Relaxed crystal structures

VOBr2 (Ama2), relaxed in r2SCAN+U+rVV10:
{"group": "Ama2", "cell": {"a": 12.618, "b": 5.2, "c": 5.2}, "sites": [["V", "4b", 0.25, 0.0295, 0.0355], ["O", "4b", 0.25, 0.2525, 0.2585], ["Br", "8c", 0.1115, 0.7465, 0.2526]]}

VBr2Cl (Fddd), relaxed in r2SCAN+U+rVV10:
{"group": "Fddd", "origin": 2, "cell": {"a": 7.416, "b": 10.668, "c": 21.285}, "sites": [["V", "16g", 0.125, 0.125, 0.7091], ["Cl", "16e", 0.8419, 0.125, 0.125], ["Br", "32h", 0.6269, 0.3673, 0.0373]]}

VIBr2 (P-1), relaxed in r2SCAN+U+rVV10:
{"group": "P-1", "cell": {"a": 6.353, "b": 6.663, "c": 6.667, "alpha": 62.36, "beta": 86.56, "gamma": 87.58}, "sites": [["V", "1a", 0, 0, 0], ["V", "1d", 0.5, 0, 0], ["I", "2i", 0.2473, 0.3273, 0.6723], ["Br", "2i", 0.2307, 0.016, 0.2906], ["Br", "2i", 0.273, 0.7091, 0.983]]}

VOBr2 (C2/c), relaxed in r2SCAN+U+rVV10:
{"group": "C2/c", "cell": {"a": 7.539, "b": 10.171, "c": 10.315, "beta": 106.94}, "sites": [["V", "8f", 0.0973, 0.122, 0.388], ["O", "8f", 0.1582, 0.1227, 0.2466], ["Br", "8f", 0.0949, 0.1198, 0.9274], ["Br", "8f", 0.099, 0.369, 0.4269]]}

VBr2Cl (Fddd), relaxed in r2SCAN:
{"group": "Fddd", "origin": 2, "cell": {"a": 7.614, "b": 10.784, "c": 21.415}, "sites": [["V", "16g", 0.125, 0.125, 0.7097], ["Cl", "16e", 0.8331, 0.125, 0.125], ["Br", "32h", 0.6298, 0.3648, 0.0358]]}
